Relaxed surfaces of NaPd3HgPb4 (P6/mmm)

Miller indices refer to the conventional cell with roughly a = 5.7 Å, c = 8.0 Å. A slab's termination, or an adsorbate's site, needn't be the most stable one. Unless it was free, the lattice is the bulk crystal's, which may come from another functional.

A (0001) slab (4 Hg, 4 Na, 16 Pb and 12 Pd atoms), relaxed in r2SCAN with the first 10 atoms held:
36
Lattice="5.6959 0 0 0 9.8655 0 0 0 30.8326" pbc="T T F"
Pb 2.848 1.644 13.739
Pb 0 3.289 13.739
Pb 0 6.577 13.739
Pb 2.848 8.221 13.739
Na 0 0 15.416
Na 2.848 4.933 15.416
Pb 2.848 1.644 17.093
Pb 0 3.289 17.093
Pb 0 6.577 17.093
Pb 2.848 8.221 17.093
Na 0 0 8.233
Pb 2.848 1.657 9.113
Pb 0 3.307 9.094
Pb 0 6.558 9.094
Pb 2.848 8.209 9.113
Hg 2.848 4.933 11.331
Pd 2.848 0 11.433
Pd 1.423 2.47 11.413
Pd 4.273 2.47 11.413
Pd 0 4.933 11.406
Pd 1.423 7.395 11.413
Pd 4.273 7.395 11.413
Hg 0 0 11.461
Pd 2.848 0 19.427
Pd 1.425 2.463 19.42
Pd 4.271 2.463 19.42
Pd 0 4.933 19.399
Hg 2.848 4.933 19.372
Pd 1.425 7.403 19.42
Pd 4.271 7.403 19.42
Hg 0 0 19.502
Pb 2.848 1.625 21.739
Pb 0 3.276 21.719
Pb 0 6.59 21.719
Pb 2.848 8.24 21.739
Na 2.848 4.933 22.6

A (0001) slab (2 Hg, 2 Na, 8 Pb and 6 Pd atoms), relaxed in r2SCAN with the first 5 atoms held:
18
Lattice="5.6959 0 0 -2.8479 4.9328 0 0 0 29.1555" pbc="T T F"
Pb 2.848 1.644 13.739
Pb 0 3.289 13.739
Na 0 0 15.416
Pb 2.848 1.644 17.093
Pb 0 3.289 17.093
Na 0 0 8.307
Pb 2.848 1.644 9.089
Pb 0 3.289 9.089
Pd 2.848 0 11.413
Pd -1.424 2.466 11.413
Pd 1.424 2.466 11.413
Hg 0 0 11.52
Pd 2.848 0 19.42
Pd -1.424 2.466 19.42
Pd 1.424 2.466 19.42
Hg 0 0 19.549
Pb 2.848 1.644 21.718
Pb 0 3.289 21.718
